Relaxed structures from a DFT study of these cases:
- Ni (Fm-3m)
- pseudomorphic Ni on bare TiC(100)

They can include metastable forms and reference structures, such as a clean host or a free molecule. Learned potentials proposed many of the starting structures, and made any amorphous part.

Whole layers (C4NiTi4, net moment 0.4 μB), relaxed in r2SCAN+rVV10 with the first 4 atoms held:
9
Lattice="2.5421 -1.6947 0 1.6947 2.5421 0 0 0 28.5" pbc="T T F"
Ti 0 0 2
C 2.118 0.424 2
C 0 0 4.16
Ti 2.118 0.424 4.16
Ti 0 0 6.301
C 2.118 0.424 6.317
C 0 0 8.44
Ti 2.118 0.424 8.415
Ni 0 0 10.25

Whole layers (C4NiTi4, net moment 1.1 μB), relaxed in r2SCAN+rVV10 with the first 4 atoms held:
9
Lattice="2.5421 -1.6947 0 1.6947 2.5421 0 0 0 28.5" pbc="T T F"
Ti 0 0 2
C 2.118 0.424 2
C 0 0 4.16
Ti 2.118 0.424 4.16
Ti 0 0 6.303
C 2.118 0.424 6.317
Ti 2.118 0.424 8.434
C 0 0 8.514
Ni 2.118 0.424 10.977

Whole layers (C4NiTi4), relaxed in r2SCAN+rVV10 with the first 4 atoms held:
9
Lattice="2.5421 -1.6947 0 1.6947 2.5421 0 0 0 28.5" pbc="T T F"
Ti 0 0 2
C 2.118 0.424 2
C 0 0 4.16
Ti 2.118 0.424 4.16
Ti 0 0 6.28
C 2.118 0.424 6.313
Ti 2.118 0.424 8.375
C 0 0 8.727
Ni 1.271 -0.847 10.141

Whole layers (C4NiTi4), relaxed in PBEsol with the first 4 atoms held:
9
Lattice="2.5421 -1.6947 0 1.6947 2.5421 0 0 0 28.5" pbc="T T F"
Ti 0 0 2
C 2.118 0.424 2
C 0 0 4.16
Ti 2.118 0.424 4.16
Ti 0 0 6.279
C 2.118 0.424 6.293
C 0 0 8.394
Ti 2.118 0.424 8.377
Ni 0 0 10.18

Whole layers (C4NiTi4), relaxed in rev-vdW-DF2 with the first 4 atoms held:
9
Lattice="2.5421 -1.6947 0 1.6947 2.5421 0 0 0 28.5" pbc="T T F"
Ti 0 0 2
C 2.118 0.424 2
C 0 0 4.16
Ti 2.118 0.424 4.16
Ti 0 0 6.299
C 2.118 0.424 6.311
C 0 0 8.434
Ti 2.118 0.424 8.413
Ni 0 0 10.243

Whole layers (C4NiTi4), relaxed in RPBE with the first 4 atoms held:
9
Lattice="2.5421 -1.6947 0 1.6947 2.5421 0 0 0 28.5" pbc="T T F"
Ti 0 0 2
C 2.118 0.424 2
C 0 0 4.16
Ti 2.118 0.424 4.16
Ti 0 0 6.329
C 2.118 0.424 6.345
C 0 0 8.509
Ti 2.118 0.424 8.47
Ni 0 0 10.338

Whole layers (C4Ni2Ti4, net moment 1.8 μB), relaxed in r2SCAN+rVV10 with the first 4 atoms held:
10
Lattice="2.5421 -1.6947 0 1.6947 2.5421 0 0 0 28.5" pbc="T T F"
Ti 0 0 2
C 2.118 0.424 2
C 0 0 4.16
Ti 2.118 0.424 4.16
Ti 0 0 6.303
C 2.118 0.424 6.317
Ti 2.12 0.426 8.419
C 0.002 0.003 8.453
Ni 1.67 2.505 10.341
Ni 2.097 0.391 11.341

Whole layers (C4Ni2Ti4, net moment 1.8 μB), relaxed in r2SCAN+rVV10 with the first 4 atoms held:
10
Lattice="2.5421 -1.6947 0 1.6947 2.5421 0 0 0 28.5" pbc="T T F"
Ti 0 0 2
C 2.118 0.424 2
C 0 0 4.16
Ti 2.118 0.424 4.16
Ti 0 0 6.303
C 2.118 0.424 6.317
Ti 2.121 0.422 8.419
C 0.003 -0.002 8.453
Ni 2.504 -1.669 10.341
Ni 2.082 0.448 11.341

Whole layers (C4Ni2Ti4, net moment 1.6 μB), relaxed in r2SCAN+rVV10 with the first 4 atoms held:
10
Lattice="2.5421 -1.6947 0 1.6947 2.5421 0 0 0 28.5" pbc="T T F"
Ti 0 0 2
C 2.118 0.424 2
C 0 0 4.16
Ti 2.118 0.424 4.16
Ti 0 0 6.294
C 2.118 0.424 6.319
Ti 2.118 0.424 8.414
C 0 0 8.518
Ni 2.118 0.424 11.025
Ni 0 0 11.929

Whole layers (C4Ni2Ti4, net moment 1.4 μB), relaxed in PBEsol with the first 4 atoms held:
10
Lattice="2.5421 -1.6947 0 1.6947 2.5421 0 0 0 28.5" pbc="T T F"
Ti 0 0 2
C 2.118 0.424 2
C 0 0 4.16
Ti 2.118 0.424 4.16
Ti 0 0 6.281
C 2.118 0.424 6.292
C 0 0 8.409
Ti 2.119 0.424 8.387
Ni 0 0 10.263
Ni 2.118 0.424 11.236

Whole layers (C4Ni2Ti4, net moment 1.4 μB), relaxed in rev-vdW-DF2 with the first 4 atoms held:
10
Lattice="2.5421 -1.6947 0 1.6947 2.5421 0 0 0 28.5" pbc="T T F"
Ti 0 0 2
C 2.118 0.424 2
C 0 0 4.16
Ti 2.118 0.424 4.16
Ti 0 0 6.3
C 2.118 0.423 6.312
Ti 2.118 0.423 8.422
C 1.694 2.542 8.448
Ni 0 0 10.326
Ni 2.118 0.424 11.353

Whole layers (C4Ni2Ti4, net moment 1.5 μB), relaxed in RPBE with the first 4 atoms held:
10
Lattice="2.5421 -1.6947 0 1.6947 2.5421 0 0 0 28.5" pbc="T T F"
Ti 0 0 2
C 2.118 0.424 2
C 0 0 4.16
Ti 2.118 0.424 4.16
Ti 0 0 6.33
C 2.118 0.424 6.345
C 0 0 8.519
Ti 2.118 0.424 8.478
Ni 0 0 10.426
Ni 2.118 0.423 11.554

Whole layers (C4Ni3Ti4, net moment 1.9 μB), relaxed in r2SCAN+rVV10 with the first 4 atoms held:
11
Lattice="2.5421 -1.6947 0 1.6947 2.5421 0 0 0 28.5" pbc="T T F"
Ti 0 0 2
C 2.118 0.424 2
C 0 0 4.16
Ti 2.118 0.424 4.16
Ti 0 0 6.305
C 2.118 0.424 6.316
C 0 0 8.438
Ti 2.118 0.424 8.424
Ni 0 0 10.295
Ni 2.118 0.424 11.499
Ni 0 0 12.574

Whole layers (C4Ni3Ti4, net moment 2 μB), relaxed in r2SCAN+rVV10 with the first 4 atoms held:
11
Lattice="2.5421 -1.6947 0 1.6947 2.5421 0 0 0 28.5" pbc="T T F"
Ti 0 0 2
C 2.118 0.424 2
C 0 0 4.16
Ti 2.118 0.424 4.16
Ti 0 0 6.278
C 2.119 0.424 6.316
Ti 2.119 0.424 8.38
C 0 0 8.687
Ni 1.271 -0.847 10.258
Ni 0.848 1.271 11.463
Ni 1.271 -0.847 12.538

Whole layers (C4Ni3Ti4, net moment 1.6 μB), relaxed in PBEsol with the first 4 atoms held:
11
Lattice="2.5421 -1.6947 0 1.6947 2.5421 0 0 0 28.5" pbc="T T F"
Ti 0 0 2
C 2.118 0.424 2
C 0 0 4.16
Ti 2.118 0.424 4.16
Ti 0 0 6.283
C 2.118 0.424 6.293
C 0 0 8.394
Ti 2.118 0.424 8.388
Ni 0 0 10.227
Ni 2.118 0.424 11.455
Ni 0 0 12.513

Whole layers (C4Ni3Ti4, net moment 1.6 μB), relaxed in rev-vdW-DF2 with the first 4 atoms held:
11
Lattice="2.5421 -1.6947 0 1.6947 2.5421 0 0 0 28.5" pbc="T T F"
Ti 0 0 2
C 2.118 0.424 2
C 0 0 4.16
Ti 2.118 0.424 4.16
Ti 0 0 6.302
C 2.118 0.424 6.312
C 0 0 8.433
Ti 2.118 0.424 8.424
Ni 0 0 10.288
Ni 2.118 0.424 11.531
Ni 0 0 12.613

Whole layers (C4Ni3Ti4, net moment 1.6 μB), relaxed in RPBE with the first 4 atoms held:
11
Lattice="2.5421 -1.6947 0 1.6947 2.5421 0 0 0 28.5" pbc="T T F"
Ti 0 0 2
C 2.118 0.424 2
C 0 0 4.16
Ti 2.118 0.424 4.16
Ti 0.001 0 6.332
C 2.12 0.424 6.345
C 0.002 0 8.505
Ti 2.121 0.424 8.478
Ni 0.003 0 10.384
Ni 2.121 0.424 11.667
Ni 0.003 0 12.778
